Relaxed structures from a DFT study of interstitial H in amorphous InGaZnO4 (cooled at 3 K/ps)

They can include metastable forms and reference structures, such as a clean host or a free molecule. Learned potentials proposed many of the starting structures, and made any amorphous part.

A periodic cell (Ga24HIn24O96Zn24, charge +1), relaxed in r2SCAN:
169
Lattice="12.9457 0 0 0 12.9457 0 0 0 12.9457" pbc="T T T"
Zn 3.467 4.867 0.025
Zn 3.35 7.924 0.029
O 5.437 1.121 0.071
O 2.281 6.289 0.072
In 11.089 8.293 0.056
Zn 1.002 2.381 0.249
O 8.237 0.01 0.272
O 5.188 7.772 0.379
Ga 4.589 12.377 0.421
O 12.438 6.62 0.476
O 9.446 7.373 0.823
In 2.253 10.391 0.75
O 5.132 4.314 0.854
Ga 12.022 4.818 0.943
Ga 9.837 0.615 1
Zn 12.376 11.471 0.989
Zn 7.23 1.736 1.22
O 12.136 9.532 1.303
In 4.288 2.376 1.448
In 6.3 5.901 1.489
O 7.654 10 1.504
O 4.401 10.734 1.455
Ga 9.415 3.778 1.627
Zn 5.794 9.275 1.627
O 10.872 12.328 1.812
In 1.175 6.782 1.926
O 2.412 8.571 1.926
O 3.811 0.397 2.049
Ga 8.62 8.497 1.98
O 1.145 11.6 2.024
O 0.868 1.881 2.076
O 7.909 4.632 2.147
O 0.615 4.806 2.138
O 9.165 1.95 2.211
O 10.966 4.326 2.41
O 7.057 7.633 2.391
Zn 1.949 0.385 2.478
O 6.076 2.13 2.692
Ga 11.839 9.124 3.05
Ga 1.224 3.369 3.062
O 3.005 6.245 3.083
O 3.148 3.337 3.189
O 9.931 9.007 3.244
O 12.77 7.585 3.379
Ga 3.284 8.046 3.498
O 4.9 8.903 3.547
Zn 4.429 10.927 3.454
O 5.672 5.664 3.613
Zn 11.03 12.088 3.665
Ga 3.976 4.901 3.857
Ga 5.932 0.881 3.97
Zn 1.039 11.261 3.985
H 3.785 2.02 4.135
O 12.205 10.592 4.086
In 7.689 4.763 4.175
O 5.807 12.041 4.23
Zn 9.296 1.729 4.255
Zn 11.386 4.38 4.283
In 6.487 7.726 4.428
O 1.295 0.27 4.555
O 0.127 3.364 4.574
O 8.42 6.671 4.619
O 2.877 10.952 4.695
O 4.27 1.534 4.864
O 9.481 3.604 4.893
Ga 9.331 9.631 4.877
O 9.445 11.501 4.916
O 11.013 0.728 4.952
O 7.529 1.065 5.007
O 2.296 8.021 5.013
O 7.498 9.514 5.133
In 0.349 7.097 5.32
Zn 7.4 11.698 5.278
O 11.37 5.976 5.445
In 0.051 1.608 5.603
O 3.95 4.506 5.676
O 6.768 4.16 5.856
Ga 9.745 6.785 5.876
In 2.917 12.8 5.881
O 10.015 8.59 6.216
Ga 3.843 2.813 6.339
Ga 10.386 12.429 6.282
Zn 6.929 2.306 6.387
O 6.054 7.461 6.446
In 2.16 9.593 6.362
O 0.285 8.69 6.641
O 2.301 1.907 6.747
Ga 9.454 3.875 6.767
O 0.876 5.721 6.814
In 5.539 5.479 6.897
O 11.519 11.21 6.996
O 9.108 5.638 7.207
O 7.635 11.315 7.2
O 1.78 11.482 7.182
O 11.205 3.585 7.267
In 7.159 9.145 7.287
O 5.264 2.385 7.426
Zn 12 5.355 7.39
O 4.253 12.632 7.5
O 9.872 0.543 7.659
O 12.815 1.103 7.662
O 8.32 2.743 7.657
O 3.282 8.408 7.707
In 11.524 9.146 7.712
Zn 5.962 11.905 7.82
In 2.146 6.64 8.081
Zn 11.103 1.963 8.348
O 3.859 5.487 8.258
O 11.348 7.041 8.255
In 12.93 11.955 8.327
O 5.725 9.967 8.684
In 1.611 1.768 8.78
O 8.043 8.167 8.845
Zn 3.087 11.704 8.772
O 6.449 5.352 8.855
Ga 5.077 1.499 9.047
In 8.364 6.115 9.118
Ga 4.293 8.881 9.162
O 10.257 9.797 9.289
O 0.12 10.058 9.267
In 9.268 12.391 9.278
Ga 7.809 2.869 9.382
O 1.561 12.678 9.617
O 6.035 12.928 9.556
O 3.451 1.722 9.756
Ga 4.863 5.692 9.763
O 1.371 3.506 9.888
Ga 11.261 6.968 10.049
O 1.878 7.383 9.955
O 3.36 10.249 9.966
O 11.323 12.436 9.966
O 8.769 4.253 10.125
O 6.186 2.578 10.191
O 11.389 2.615 10.187
O 8.629 1.321 10.265
O 4.971 7.509 10.322
Ga 8.801 9.161 10.293
Zn 1.643 9.35 10.266
Zn 6.076 10.952 10.365
O 8.13 11.122 10.389
O 12.405 5.603 10.492
Ga 12.716 3.808 10.728
O 9.532 7.027 10.729
In 11.643 10.452 10.81
Zn 3.068 3.139 10.967
Zn 11.831 0.859 11.244
O 4.438 4.627 11.167
O 12.097 8.244 11.153
In 6.882 0.789 11.486
In 9.647 2.921 11.546
O 7.333 8.998 11.525
Ga 1.498 12.56 11.493
In 0.804 6.865 11.637
O 0.716 1.231 11.695
Ga 6.199 7.622 11.76
Zn 6.208 3.963 11.972
O 9.941 9.895 12.039
O 0.132 11.393 12.111
O 6.014 11.668 12.147
O 1.906 8.941 12.21
O 6.982 5.973 12.255
Zn 8.95 6.054 12.388
O 2.933 12.039 12.486
O 7.684 2.784 12.57
O 12.804 3.811 12.563
In 8.038 10.881 12.637
O 10.716 1.517 12.665
O 2.865 2.991 12.91
O 10.038 4.506 12.942

A periodic cell (Ga24HIn24O96Zn24, charge +1), relaxed in HSE06:
169
Lattice="12.9457 0 0 0 12.9457 0 0 0 12.9457" pbc="T T T"
O 5.419 1.117 0.047
O 10.012 4.499 -0.001
Zn 3.475 4.869 0.009
O 2.274 6.284 0.082
Zn 3.344 7.914 0.051
In 11.099 8.308 0.065
O 8.243 0.003 0.277
Zn 1.013 2.397 0.251
O 5.192 7.79 0.372
Ga 4.575 12.381 0.408
O 12.448 6.626 0.498
O 9.457 7.388 0.803
In 2.269 10.389 0.754
O 5.136 4.326 0.854
Ga 9.838 0.617 1.002
Ga 12.042 4.827 0.96
Zn 12.376 11.459 0.996
Zn 7.236 1.717 1.209
O 12.13 9.527 1.318
In 4.291 2.377 1.433
O 4.394 10.743 1.449
In 6.322 5.886 1.497
O 7.656 9.979 1.473
Ga 9.422 3.786 1.635
Zn 5.793 9.28 1.619
O 10.885 12.35 1.821
In 1.184 6.78 1.942
O 2.418 8.565 1.932
O 3.788 0.412 2.006
Ga 8.625 8.492 1.971
O 1.157 11.586 2.02
O 0.879 1.895 2.079
O 9.172 1.959 2.204
O 7.915 4.624 2.174
O 0.622 4.811 2.16
O 10.97 4.341 2.408
O 7.073 7.614 2.388
Zn 1.937 0.383 2.466
O 6.063 2.104 2.663
Ga 1.236 3.369 3.073
O 3 6.251 3.117
Ga 11.842 9.115 3.059
O 3.159 3.344 3.186
O 9.933 8.999 3.237
O 12.788 7.59 3.394
Ga 3.287 8.051 3.506
O 4.907 8.898 3.538
Zn 4.426 10.928 3.456
O 5.678 5.662 3.609
Zn 11.012 12.07 3.671
Ga 3.982 4.902 3.861
Ga 5.945 0.889 3.969
Zn 1.044 11.259 3.98
H 3.797 2.011 4.124
O 12.207 10.587 4.081
In 7.701 4.776 4.192
O 5.83 12.045 4.172
Zn 9.288 1.741 4.254
Zn 11.402 4.385 4.282
In 6.492 7.715 4.41
O 1.287 0.264 4.564
O 0.125 3.334 4.574
O 8.427 6.668 4.638
O 2.883 10.964 4.713
O 4.274 1.525 4.85
O 9.485 3.613 4.902
Ga 9.343 9.608 4.879
O 9.443 11.477 4.929
O 10.996 0.71 4.969
O 7.522 1.104 4.994
O 2.295 8.058 5.013
O 7.517 9.471 5.114
Zn 7.38 11.626 5.227
In 0.362 7.125 5.333
O 11.392 5.981 5.442
In 0.025 1.58 5.583
O 3.97 4.49 5.675
O 6.775 4.192 5.867
Ga 9.766 6.781 5.877
In 2.89 12.798 5.897
O 10.06 8.578 6.199
Ga 3.855 2.795 6.326
Ga 10.367 12.414 6.299
Zn 6.944 2.334 6.389
O 6.027 7.463 6.415
In 2.163 9.6 6.378
O 0.288 8.715 6.637
O 2.315 1.901 6.744
Ga 9.469 3.883 6.772
O 0.897 5.758 6.816
In 5.53 5.493 6.892
O 11.5 11.209 7.028
O 7.549 11.265 7.136
O 9.139 5.643 7.216
O 1.759 11.479 7.185
O 11.212 3.594 7.272
In 7.11 9.132 7.274
O 5.269 2.359 7.409
Zn 12.021 5.362 7.38
O 4.223 12.623 7.501
O 12.82 1.098 7.644
O 9.865 0.53 7.678
O 8.333 2.758 7.665
O 3.269 8.417 7.723
In 11.535 9.14 7.716
Zn 5.927 11.887 7.828
In 2.152 6.651 8.1
Zn 11.12 1.972 8.343
O 3.866 5.513 8.257
O 11.389 7.042 8.264
In 12.921 11.953 8.335
O 5.713 9.952 8.702
In 1.611 1.769 8.76
O 6.448 5.379 8.842
O 8.041 8.164 8.803
Zn 3.058 11.711 8.784
Ga 5.075 1.492 9.034
In 8.364 6.116 9.103
Ga 4.277 8.886 9.181
O 10.294 9.717 9.319
O 0.114 10.071 9.281
In 9.288 12.456 9.34
Ga 7.802 2.877 9.382
O 1.536 12.698 9.621
O 6.032 12.926 9.551
O 3.447 1.731 9.724
Ga 4.87 5.703 9.76
O 1.345 3.476 9.893
O 1.861 7.374 9.969
O 3.336 10.247 9.963
O 11.321 12.435 9.983
O 8.746 4.258 10.132
Ga 11.269 6.979 10.051
O 6.178 2.572 10.168
O 11.374 2.624 10.195
O 8.61 1.334 10.28
O 4.97 7.512 10.33
Ga 8.793 9.148 10.256
Zn 1.629 9.343 10.284
Zn 6.114 10.949 10.364
O 8.167 11.119 10.364
O 12.402 5.609 10.522
Ga 12.703 3.813 10.739
O 9.528 7.018 10.699
In 11.634 10.447 10.814
Zn 3.067 3.131 10.953
O 4.44 4.629 11.151
O 12.099 8.237 11.175
Zn 11.833 0.876 11.257
In 6.859 0.798 11.483
O 7.336 9.005 11.49
Ga 1.481 12.549 11.498
In 9.627 2.93 11.553
O 0.71 1.213 11.733
In 0.799 6.868 11.657
Ga 6.202 7.633 11.765
Zn 6.204 3.974 11.978
O 9.957 9.918 12.064
O 0.113 11.391 12.108
O 6.037 11.676 12.143
O 1.907 8.945 12.23
O 6.982 5.99 12.27
Zn 8.957 6.064 12.373
O 2.927 12.021 12.471
O 7.662 2.77 12.554
O 12.79 3.812 12.574
In 8.056 10.882 12.626
O 10.682 1.519 12.652
O 2.877 2.999 12.9

A periodic cell (Ga24HIn24O96Zn24, charge +1), relaxed in r2SCAN:
169
Lattice="12.9457 0 0 0 12.9457 0 0 0 12.9457" pbc="T T T"
O 5.135 0.882 0.044
O 10.03 4.54 0.005
O 8.293 12.817 0.032
O 2.836 2.929 0.053
Zn 3.496 4.787 0.143
O 2.382 6.276 0.081
Zn 3.384 8.013 0.068
In 11.246 8.292 0.097
Ga 4.581 12.046 0.115
Zn 0.961 2.335 0.354
O 5.241 7.812 0.369
O 12.54 6.645 0.484
In 1.55 10.238 0.615
Zn 11.591 11.319 0.64
O 9.553 7.4 0.729
O 5.218 4.207 0.845
Ga 9.625 0.661 1.007
Ga 12.087 4.875 0.975
O 12.393 9.59 1.315
In 6.278 5.901 1.442
O 7.73 9.946 1.433
O 4.555 10.767 1.426
In 4.15 2.125 1.527
Zn 7.114 2.627 1.517
Ga 9.527 3.811 1.654
Zn 5.852 9.346 1.681
In 1.288 6.805 1.925
Ga 8.702 8.473 1.924
O 2.422 8.636 1.855
O 10.688 12.397 1.871
H 2.323 12.079 1.958
O 7.884 4.485 2.138
O 1.435 11.67 2.137
O 0.711 1.993 2.206
O 9.114 2.018 2.241
O 0.607 4.905 2.209
O 7.205 7.522 2.345
O 3.544 0.295 2.433
O 11.003 4.444 2.437
O 5.859 2.184 2.794
Zn 1.846 0.792 3.069
O 3.085 3.434 3.089
Ga 1.211 3.492 3.138
O 3.105 6.315 3.063
Ga 11.95 9.188 3.071
O 10.046 9.037 3.161
Zn 4.306 11.4 3.24
O 12.827 7.627 3.35
Ga 3.362 8.143 3.432
O 5.005 8.875 3.473
O 5.729 5.61 3.564
Zn 11.084 12.186 3.693
Ga 4.007 4.882 3.809
O 5.934 12.081 4.034
Ga 5.869 0.948 4.118
O 12.282 10.686 4.052
Zn 1.12 11.315 4.091
In 7.711 4.756 4.196
Zn 9.272 1.731 4.298
Zn 11.398 4.407 4.311
In 6.516 7.666 4.335
O 8.479 6.641 4.625
O 0.132 3.439 4.658
O 2.968 11.083 4.746
O 1.153 0.291 4.812
Ga 9.414 9.601 4.823
O 9.521 3.622 4.889
O 2.329 8.139 4.919
O 9.485 11.472 4.914
O 10.978 0.755 5.031
O 7.524 1.191 5.042
O 7.585 9.43 5.002
Zn 7.4 11.562 5.078
O 4.364 1.333 5.152
In 0.417 7.133 5.277
O 11.432 6.006 5.433
O 4.009 4.468 5.623
In 12.911 1.751 5.777
O 6.868 4.209 5.931
Ga 9.799 6.771 5.88
In 2.972 12.889 5.998
O 10.135 8.576 6.152
Ga 3.9 2.753 6.273
O 5.995 7.426 6.338
In 2.268 9.644 6.338
Ga 10.345 12.405 6.324
Zn 6.903 2.34 6.472
O 0.397 8.707 6.628
O 0.945 5.705 6.707
O 2.296 1.977 6.827
Ga 9.482 3.831 6.765
In 5.506 5.451 6.89
O 7.506 11.244 7.007
In 7.025 9.124 7.126
O 11.493 11.193 7.054
O 11.272 3.503 7.199
O 9.242 5.601 7.231
O 1.853 11.496 7.248
Zn 12.067 5.313 7.312
O 5.268 2.515 7.545
O 9.859 0.527 7.713
O 8.351 2.75 7.727
O 3.328 8.421 7.687
In 11.609 9.101 7.671
Zn 5.962 11.97 7.716
O 12.816 1.112 7.785
O 4.256 12.754 7.753
In 2.155 6.666 7.994
O 3.847 5.514 8.243
O 11.52 6.997 8.219
In 0.005 11.962 8.32
Zn 11.09 1.961 8.416
O 7.968 8.065 8.608
O 5.715 9.96 8.626
In 1.671 1.761 8.843
O 6.408 5.311 8.864
Zn 3.076 11.7 8.893
Ga 5.072 1.42 9.048
In 8.331 6.026 9.063
Ga 4.313 8.875 9.171
O 0.124 10.054 9.234
Ga 7.742 2.857 9.43
O 10.352 9.451 9.362
In 9.206 12.548 9.414
O 6.292 0.027 9.485
O 1.513 12.663 9.692
Ga 4.818 5.688 9.768
O 3.482 1.621 9.882
O 1.864 7.323 9.882
O 1.39 3.455 9.999
Ga 11.287 6.98 10.004
Ga 8.7 9.002 10.008
O 3.342 10.19 9.999
O 11.271 12.405 10.048
O 11.377 2.617 10.243
O 8.686 4.245 10.196
Zn 1.632 9.268 10.184
Zn 6.205 11.039 10.164
O 6.142 2.547 10.282
O 5.014 7.512 10.316
O 8.26 10.948 10.267
O 8.626 1.395 10.363
O 12.379 5.582 10.552
O 9.518 6.976 10.595
In 11.629 10.39 10.745
Ga 12.722 3.793 10.79
Zn 3.106 3.075 11.057
O 4.38 4.641 11.182
O 12.117 8.215 11.159
Zn 11.75 0.859 11.328
O 7.556 8.845 11.498
In 9.627 2.952 11.586
In 0.879 6.787 11.615
Ga 1.44 12.532 11.556
In 6.837 0.853 11.699
O 0.629 1.164 11.835
Ga 6.236 7.623 11.758
Zn 6.167 3.984 11.902
O 6.059 11.524 11.976
O 1.833 8.786 12.124
O 6.996 5.957 12.246
O 0.091 11.3 12.19
Zn 8.971 6.092 12.308
O 10.299 10.225 12.445
In 8.116 10.772 12.537
O 2.789 11.804 12.526
O 7.597 2.753 12.63
O 12.821 3.808 12.629
O 10.653 1.563 12.755

A periodic cell (Ga24HIn24O96Zn24, charge +1), relaxed in HSE06:
169
Lattice="12.9457 0 0 0 12.9457 0 0 0 12.9457" pbc="T T T"
O 5.116 0.868 0.023
O 2.851 2.931 0.046
O 10.001 4.529 0.002
O 8.287 12.805 0.028
Zn 3.512 4.786 0.131
O 2.378 6.268 0.091
Zn 3.385 7.999 0.089
In 11.262 8.294 0.099
Ga 4.576 12.032 0.095
Zn 0.971 2.351 0.348
O 5.252 7.822 0.368
O 12.551 6.648 0.497
In 1.548 10.229 0.611
Zn 11.585 11.308 0.647
O 9.568 7.417 0.711
O 5.236 4.231 0.839
Ga 9.613 0.659 1.002
Ga 12.108 4.881 0.992
O 12.39 9.581 1.319
In 6.301 5.899 1.446
O 7.728 9.919 1.41
O 4.553 10.782 1.428
In 4.139 2.105 1.514
Zn 7.114 2.644 1.527
Ga 9.532 3.81 1.653
Zn 5.842 9.359 1.679
In 1.297 6.804 1.939
Ga 8.71 8.464 1.92
O 2.423 8.628 1.86
H 2.311 12.081 1.945
O 10.683 12.405 1.867
O 1.438 11.652 2.131
O 0.714 2.018 2.202
O 9.117 2.02 2.232
O 7.892 4.472 2.164
O 0.607 4.916 2.235
O 3.501 0.301 2.408
O 11.005 4.45 2.43
O 7.244 7.485 2.356
O 5.833 2.151 2.759
Zn 1.805 0.781 3.056
O 3.087 3.446 3.085
Ga 1.22 3.498 3.149
O 3.091 6.32 3.101
Ga 11.952 9.18 3.072
O 10.049 9.03 3.16
Zn 4.29 11.462 3.224
O 12.844 7.635 3.363
Ga 3.363 8.146 3.442
O 5.02 8.837 3.457
O 5.734 5.604 3.56
Zn 11.056 12.165 3.692
Ga 4.012 4.884 3.814
O 12.279 10.684 4.04
O 5.946 12.1 3.996
Ga 5.878 0.961 4.122
Zn 1.12 11.311 4.091
In 7.724 4.77 4.21
Zn 9.269 1.748 4.296
Zn 11.411 4.418 4.308
In 6.525 7.653 4.326
O 0.128 3.413 4.66
O 8.487 6.637 4.651
O 1.15 0.29 4.811
Ga 9.425 9.585 4.828
O 2.967 11.097 4.759
O 9.527 3.635 4.9
O 2.327 8.177 4.922
O 9.482 11.454 4.928
O 10.966 0.741 5.04
O 7.511 1.254 5.024
O 7.601 9.396 4.99
Zn 7.368 11.481 5.035
O 4.362 1.321 5.147
In 0.426 7.168 5.289
O 11.449 6.015 5.432
O 4.027 4.454 5.625
In 12.896 1.725 5.76
O 6.876 4.247 5.942
Ga 9.816 6.77 5.89
In 2.963 12.891 6
O 10.158 8.57 6.15
Ga 3.908 2.74 6.271
O 5.979 7.43 6.318
Ga 10.336 12.398 6.334
In 2.267 9.654 6.353
Zn 6.913 2.378 6.476
O 0.384 8.752 6.608
O 0.96 5.751 6.71
O 2.306 1.971 6.827
Ga 9.497 3.841 6.774
In 5.501 5.467 6.886
O 7.434 11.199 6.957
In 6.997 9.106 7.125
O 11.482 11.198 7.08
O 11.277 3.515 7.213
O 9.269 5.608 7.248
O 1.837 11.501 7.244
Zn 12.085 5.326 7.305
O 5.271 2.497 7.537
O 9.858 0.509 7.733
O 8.365 2.76 7.73
O 3.313 8.431 7.701
In 11.613 9.106 7.678
Zn 5.938 11.955 7.723
O 4.234 12.745 7.742
O 12.821 1.107 7.767
In 2.168 6.669 8.013
O 3.857 5.532 8.244
O 11.553 7.011 8.229
In 0.005 11.961 8.321
Zn 11.104 1.967 8.412
O 7.985 8.067 8.585
O 5.717 9.942 8.644
In 1.671 1.761 8.826
O 6.408 5.351 8.852
Zn 3.055 11.71 8.895
Ga 5.07 1.415 9.044
In 8.334 6.023 9.058
Ga 4.306 8.881 9.184
O 0.117 10.065 9.245
Ga 7.747 2.835 9.43
O 10.366 9.435 9.376
O 6.27 0.017 9.477
In 9.244 12.559 9.453
O 1.495 12.679 9.695
Ga 4.827 5.701 9.768
O 3.475 1.628 9.857
O 1.853 7.316 9.891
O 1.367 3.424 10.003
Ga 11.298 6.983 10.006
Ga 8.701 9.008 9.985
O 3.325 10.192 9.989
O 11.282 12.403 10.072
O 8.662 4.235 10.197
Zn 1.625 9.261 10.192
Zn 6.233 11.041 10.164
O 6.145 2.53 10.272
O 11.366 2.628 10.251
O 5.009 7.517 10.328
O 8.283 10.956 10.257
O 8.616 1.385 10.372
O 12.394 5.591 10.567
O 9.525 6.953 10.573
Ga 12.712 3.801 10.797
In 11.629 10.388 10.75
Zn 3.107 3.072 11.042
O 4.386 4.637 11.166
O 12.119 8.212 11.17
Zn 11.754 0.881 11.339
O 7.556 8.852 11.469
In 9.606 2.954 11.588
In 0.884 6.795 11.629
Ga 1.428 12.518 11.557
In 6.829 0.85 11.71
Ga 6.242 7.632 11.762
O 0.624 1.139 11.872
Zn 6.174 3.99 11.901
O 6.067 11.516 11.978
O 1.835 8.779 12.136
O 0.092 11.281 12.194
O 7.001 5.973 12.251
Zn 8.979 6.1 12.3
O 10.303 10.224 12.443
In 8.12 10.766 12.532
O 2.784 11.785 12.514
O 7.581 2.738 12.628
O 12.81 3.813 12.636
O 10.62 1.563 12.743

A periodic cell (Ga24HIn24O96Zn24, charge -1), relaxed in r2SCAN:
169
Lattice="12.9457 0 0 0 12.9457 0 0 0 12.9457" pbc="T T T"
O 5.425 1.175 0.139
O 2.828 2.977 0.061
Zn 3.402 4.855 0.099
O 2.29 6.359 0.061
In 11.127 8.371 0.131
Zn 0.941 2.429 0.277
O 8.215 12.901 0.371
O 12.392 6.615 0.537
O 5.218 7.76 0.521
Ga 4.607 12.459 0.623
O 9.494 7.379 0.828
In 2.389 10.31 0.793
Ga 9.843 0.558 1.012
O 5.067 4.358 0.975
Ga 11.982 4.816 0.998
Zn 12.413 11.417 0.98
Zn 7.212 1.579 1.26
O 12.292 9.487 1.39
O 7.65 9.981 1.446
In 4.279 2.428 1.611
Ga 9.38 3.702 1.608
In 6.298 5.926 1.581
Zn 5.792 9.286 1.647
O 4.407 10.777 1.567
O 10.964 12.35 1.834
In 1.195 6.866 1.915
O 1.239 11.657 1.918
Ga 8.65 8.524 1.961
O 3.75 0.444 2.076
O 0.785 1.956 2.112
O 7.907 4.594 2.188
O 0.584 4.878 2.164
O 2.207 8.728 2.183
O 9.173 1.895 2.251
O 10.92 4.281 2.436
Zn 1.891 0.477 2.513
O 7.14 7.627 2.461
O 6.105 2.086 2.751
Ga 1.203 3.442 3.085
O 3.003 6.312 3.085
Ga 11.898 9.121 3.129
O 3.09 3.464 3.155
O 9.963 9.051 3.244
O 12.75 7.534 3.438
Ga 3.257 8.093 3.564
O 4.913 8.878 3.579
Zn 4.531 10.869 3.592
O 5.674 5.662 3.666
Zn 11.076 12.12 3.687
Ga 3.944 4.955 3.868
Zn 1.113 11.265 3.861
Ga 5.878 0.894 4.087
O 12.268 10.641 4.087
In 7.703 4.73 4.207
O 5.92 12.02 4.22
Zn 9.276 1.714 4.284
Zn 11.349 4.368 4.311
In 6.499 7.686 4.442
O 1.3 0.265 4.521
O 0.113 3.398 4.608
O 8.443 6.632 4.657
O 2.889 10.957 4.701
Ga 9.318 9.648 4.874
O 11.04 0.731 4.984
O 4.35 1.373 5.028
O 9.472 3.576 4.964
O 9.452 11.515 4.954
O 7.537 1.062 5.109
O 7.496 9.518 5.128
O 2.385 7.956 5.16
In 0.391 7.055 5.355
Zn 7.415 11.792 5.431
O 11.38 5.95 5.488
In 0.118 1.614 5.605
O 3.909 4.509 5.678
In 2.995 12.852 5.823
O 6.781 4.149 5.895
Ga 9.766 6.781 5.898
Ga 3.854 2.742 6.191
O 9.995 8.595 6.214
In 2.048 9.666 6.306
Ga 10.373 12.464 6.31
O 6.015 7.349 6.424
O 0.139 8.831 6.381
Zn 6.886 2.289 6.467
O 2.228 1.975 6.694
Ga 9.395 3.859 6.838
In 5.467 5.402 6.909
O 0.873 5.73 6.905
O 1.754 11.59 7.137
In 6.988 9.176 7.177
O 11.394 11.219 7.15
O 11.151 3.602 7.338
O 9.107 5.652 7.25
O 5.146 10.185 7.306
Zn 11.98 5.339 7.447
O 7.673 11.396 7.367
O 5.208 2.585 7.494
O 9.827 0.612 7.649
O 4.235 12.926 7.616
O 12.78 1.107 7.668
In 11.526 9.139 7.666
O 8.219 2.817 7.795
O 2.724 8.585 7.968
Zn 5.896 11.862 8.001
In 2.103 6.589 8.242
O 11.428 7.061 8.22
Zn 11.067 1.962 8.364
O 3.914 5.607 8.361
In 12.904 11.965 8.376
Ga 4.362 9.108 8.596
In 1.564 1.837 8.733
O 7.922 8.2 8.736
Zn 2.999 11.853 8.677
O 6.464 5.183 8.939
Ga 4.926 1.406 8.954
H 5.495 8.194 9.03
In 8.385 6.174 9.126
Ga 7.326 3.413 9.279
O 0.18 10.028 9.262
In 9.171 12.444 9.257
O 10.425 9.284 9.501
O 1.512 12.71 9.654
O 3.347 1.74 9.761
O 3.596 10.375 9.78
O 5.69 12.773 9.767
O 1.277 3.513 9.932
Ga 4.847 5.62 9.926
Ga 11.211 7.204 10.016
O 11.299 12.369 9.959
O 6.091 2.427 10.138
O 11.32 2.558 10.216
O 8.652 4.297 10.197
O 1.883 7.21 10.166
Ga 8.679 9.144 10.166
Zn 1.753 9.236 10.178
O 8.582 1.115 10.427
O 12.195 5.598 10.419
O 8.271 10.987 10.353
Ga 12.582 3.818 10.713
O 9.495 6.998 10.72
In 11.686 10.418 10.847
O 4.907 7.173 10.89
Zn 4.689 11.393 10.954
Zn 3.007 3.042 11.07
O 4.446 4.434 11.248
Zn 11.778 0.801 11.273
O 12.199 8.214 11.262
In 6.795 0.768 11.47
In 9.479 2.8 11.471
Ga 1.518 12.555 11.538
O 7.514 8.853 11.616
In 0.652 6.574 11.684
O 0.657 1.178 11.812
Ga 6.346 7.539 11.979
O 2.291 9.12 12.083
O 0.222 11.332 12.117
Zn 6.167 3.939 12.211
Zn 3.555 7.717 12.262
O 10.16 10.129 12.312
O 5.973 11.669 12.313
O 3.143 12.045 12.301
O 7.082 5.875 12.449
Zn 9.047 6 12.405
O 12.883 3.968 12.538
In 8.049 10.855 12.549
O 7.635 2.751 12.638
O 10.672 1.516 12.677
O 10.05 4.399 12.934
